Relaxed structures: Fm-3m PbF2(111) on F-43m BeS(111)B

3 cells of PbF2(111) on 4 of BeS(111)B, with [11-2] along [10-1]; the film is strained by −4.7% and −4.7% in the plane and +5.7% along its normal. The learned potential PET-MAD placed the film on the substrate, for up to three pairs of terminations. DFT then relaxed up to 6 Å on each side of the interface, with the rest of the substrate held and the rest of the film rigid, and the same atoms of each slab alone.

The interface (32 Be, 36 F, 18 Pb and 32 S atoms), relaxed in r2SCAN+rVV10:
118
Lattice="6.8798 0 0 -3.4399 5.9581 0 0 0 56" pbc="T T F"
Be 1.721 1.104 6.631
Be 0.097 3.919 6.63
Be 3.347 3.92 6.631
S -0.061 1.952 6.716
S 3.503 1.951 6.716
S -1.717 4.966 6.737
S 1.722 5.04 6.716
Be -0.001 1.982 8.819
Be 3.446 1.982 8.818
Be 1.723 4.965 8.818
Be -1.718 4.963 8.907
S -0.001 0.001 9.552
S 3.446 0 9.551
S 1.723 2.977 9.557
S 5.162 2.973 9.552
Be 0 0 11.651
Be 3.44 0 11.651
Be -1.72 2.979 11.651
Be 1.72 2.979 11.651
S 1.72 0.993 12.353
S 5.16 0.993 12.353
S 0 3.972 12.353
S 3.44 3.972 12.353
Be 1.72 0.993 14.459
Be 5.16 0.993 14.459
Be 0 3.972 14.459
Be 3.44 3.972 14.459
S 0 1.986 15.162
S 3.44 1.986 15.162
S -1.72 4.965 15.162
S 1.72 4.965 15.162
Be 0 1.986 17.268
Be 3.44 1.986 17.268
Be -1.72 4.965 17.268
Be 1.72 4.965 17.268
S 0 0 17.97
S 3.44 0 17.97
S -1.72 2.979 17.97
S 1.72 2.979 17.97
Be 0 0 20.077
Be 3.44 0 20.077
Be -1.72 2.979 20.077
Be 1.72 2.979 20.077
S 1.72 0.993 20.779
S 5.16 0.993 20.779
S 0 3.972 20.779
S 3.44 3.972 20.779
Be 1.719 0.987 22.89
Be 5.159 0.997 22.867
Be -0.005 3.981 22.887
Be 3.45 3.977 22.888
S -0.007 1.99 23.559
S 3.443 1.984 23.567
S 1.725 4.974 23.556
S -1.718 4.967 23.652
Be -0.021 1.99 25.645
Be 1.732 4.992 25.643
Be 3.445 1.976 25.66
Be -1.712 4.976 25.808
S 1.709 2.992 26.293
S -0.017 0.04 26.44
S 3.489 0.007 26.444
S 5.145 2.948 26.46
Be 1.717 2.987 28.354
Pb 5.192 1.003 28.485
F 2.638 1.853 28.916
F 2.19 4.313 29.016
F 0.343 2.707 29.093
Pb -1.308 4.796 29.873
F 4.468 3.095 30.73
Pb 2.031 2.778 31.12
F 1.362 0.526 31.251
F 0.2 4.411 31.509
F 4.775 0.593 33.391
F 1.336 2.537 33.453
F -2.169 4.492 33.46
Pb 0.138 4.591 34.163
Pb 0.165 0.515 34.315
Pb 3.693 2.536 34.472
F 2.475 0.556 35.297
F -0.965 2.542 35.297
F 2.475 4.528 35.297
F 0.182 0.556 36.959
F 3.622 2.542 36.959
F 0.182 4.528 36.959
Pb 2.476 0.556 37.928
Pb -0.964 2.542 37.928
Pb 2.476 4.528 37.928
F 4.768 0.556 38.894
F 1.328 2.542 38.894
F -2.112 4.528 38.894
F 2.475 0.556 40.556
F -0.965 2.542 40.556
F 2.475 4.528 40.556
Pb 4.77 0.556 41.524
Pb 1.33 2.542 41.524
Pb -2.11 4.528 41.524
F 0.181 0.556 42.49
F 3.621 2.542 42.49
F 0.181 4.528 42.49
F 4.768 0.556 44.152
F 1.328 2.542 44.152
F -2.111 4.528 44.152
Pb 0.18 0.556 45.136
Pb 3.62 2.542 45.136
Pb 0.18 4.528 45.136
F 2.473 0.555 46.133
F -0.967 2.541 46.133
F 2.473 4.527 46.133
F 0.179 0.555 47.699
F 3.619 2.541 47.699
F 0.179 4.527 47.699
Pb 2.47 0.553 48.722
Pb -0.97 2.539 48.722
Pb 2.47 4.525 48.722
F 4.763 0.554 49.607
F 1.323 2.54 49.607
F -2.117 4.526 49.607

The strained slab of Fm-3m PbF2(111) alone (36 F and 18 Pb atoms), relaxed in r2SCAN+rVV10:
54
Lattice="6.8798 0 0 -3.4399 5.9581 0 0 0 33.6" pbc="T T F"
F 2.499 0.651 6.947
F 2.499 4.622 6.949
F -0.94 2.637 6.952
Pb 4.792 0.649 7.835
Pb 1.353 2.636 7.837
Pb -2.088 4.622 7.836
F 0.206 0.651 8.845
F 3.646 2.635 8.845
F 0.205 4.622 8.845
F 4.792 0.65 10.389
F 1.353 2.635 10.389
F -2.087 4.622 10.389
Pb 0.207 0.65 11.401
Pb 3.645 2.636 11.401
Pb 0.206 4.621 11.401
F 2.5 0.65 12.375
F -0.94 2.636 12.375
F 2.5 4.622 12.375
F 0.207 0.65 14.037
F 3.647 2.636 14.037
F 0.207 4.622 14.037
Pb 2.502 0.649 15.006
Pb -0.938 2.636 15.006
Pb 2.502 4.622 15.006
F 4.793 0.65 15.972
F 1.354 2.636 15.972
F -2.086 4.622 15.972
F 2.501 0.65 17.634
F -0.939 2.636 17.634
F 2.501 4.622 17.634
Pb 4.795 0.649 18.602
Pb 1.355 2.636 18.602
Pb -2.085 4.622 18.602
F 0.207 0.65 19.568
F 3.647 2.636 19.568
F 0.207 4.622 19.568
F 4.794 0.65 21.23
F 1.354 2.636 21.23
F -2.086 4.622 21.23
Pb 0.205 0.65 22.215
Pb 3.645 2.636 22.215
Pb 0.205 4.622 22.215
F 2.499 0.649 23.211
F -0.941 2.635 23.211
F 2.499 4.621 23.211
F 0.204 0.649 24.777
F 3.644 2.635 24.777
F 0.204 4.621 24.777
Pb 2.495 0.647 25.8
Pb -0.945 2.633 25.8
Pb 2.495 4.619 25.8
F 4.788 0.648 26.685
F 1.349 2.634 26.685
F -2.091 4.62 26.685

The interface (32 Be, 36 F, 18 Pb and 32 S atoms), relaxed in r2SCAN+rVV10:
118
Lattice="6.8798 0 0 -3.4399 5.9581 0 0 0 57.6" pbc="T T F"
S 3.459 2.033 6.66
Be 3.447 1.997 8.534
Be 0.004 2.036 9.261
Be -1.67 4.938 9.262
Be 1.678 4.935 9.26
S 3.445 0.038 9.532
S 1.755 2.959 9.545
S 5.135 2.96 9.543
S -3.435 5.955 9.475
Be -1.714 2.978 11.694
Be 1.723 2.978 11.695
Be -3.437 5.956 11.713
Be 0.004 5.957 11.689
S 1.722 0.99 12.352
S 5.165 0.99 12.351
S 0.005 3.972 12.363
S 3.444 3.972 12.353
Be 1.72 0.993 14.478
Be 5.16 0.993 14.478
Be 0 3.972 14.478
Be 3.44 3.972 14.478
S 0 1.986 15.18
S 3.44 1.986 15.18
S -1.72 4.965 15.18
S 1.72 4.965 15.18
Be 0 1.986 17.286
Be 3.44 1.986 17.286
Be -1.72 4.965 17.286
Be 1.72 4.965 17.286
S 0 0 17.989
S 3.44 0 17.989
S -1.72 2.979 17.989
S 1.72 2.979 17.989
Be 0 0 20.095
Be 3.44 0 20.095
Be -1.72 2.979 20.095
Be 1.72 2.979 20.095
S 1.72 0.993 20.797
S 5.16 0.993 20.797
S 0 3.972 20.797
S 3.44 3.972 20.797
Be 1.72 0.993 22.904
Be 5.16 0.993 22.904
Be 0 3.972 22.904
Be 3.44 3.972 22.904
S 0 1.986 23.606
S 3.44 1.986 23.606
S -1.72 4.965 23.606
S 1.72 4.965 23.606
Be -0.001 1.981 25.702
Be 3.442 2.014 25.714
Be -1.736 4.969 25.718
Be 1.739 4.97 25.717
S 0.002 0 26.406
S 3.442 0.006 26.407
S -1.702 2.986 26.415
S 1.702 2.985 26.41
Be 3.437 0.514 28.388
Be -1.551 2.926 28.534
Be 1.564 2.94 28.526
Be 3.441 5.889 28.534
F 0 3.461 28.885
S 3.44 3.926 29.225
S 1.688 0.975 29.264
S 5.19 0.957 29.268
F 0.032 0.008 31.724
F 3.473 1.966 31.696
Pb 2.336 3.965 32.008
Pb -1.105 5.942 32.127
Pb -1.114 1.995 32.151
F 4.728 0.201 33.137
F 1.308 1.779 33.132
F 4.351 3.957 33.121
F -1.067 2.087 34.642
F -1.071 5.838 34.641
F 2.199 3.966 34.69
Pb 1.177 1.975 35.67
Pb 4.575 3.966 35.675
Pb 1.172 5.95 35.674
F 3.455 1.978 36.643
F 0.015 3.964 36.643
F -3.425 5.95 36.643
F 1.162 1.978 38.305
F -2.278 3.964 38.305
F 1.162 5.95 38.305
Pb 3.456 1.977 39.274
Pb 0.017 3.963 39.274
Pb -3.423 5.949 39.274
F -1.132 1.978 40.24
F 2.308 3.964 40.24
F -1.132 5.95 40.24
F 3.455 1.978 41.901
F 0.015 3.964 41.901
F -3.425 5.95 41.901
Pb -1.13 1.977 42.87
Pb 2.31 3.963 42.87
Pb -1.13 5.949 42.87
F 1.162 1.978 43.836
F -2.278 3.964 43.836
F 1.162 5.95 43.836
F -1.131 1.978 45.498
F 2.309 3.964 45.498
F -1.131 5.95 45.498
Pb 1.16 1.978 46.483
Pb -2.28 3.964 46.483
Pb 1.16 5.95 46.483
F 3.454 1.977 47.479
F 0.014 3.963 47.479
F -3.426 5.949 47.479
F 1.159 1.977 49.045
F -2.281 3.963 49.045
F 1.159 5.949 49.045
Pb 3.45 1.975 50.068
Pb 0.01 3.961 50.068
Pb -3.43 5.947 50.068
F -1.137 1.976 50.953
F 2.303 3.962 50.953
F -1.137 5.948 50.953
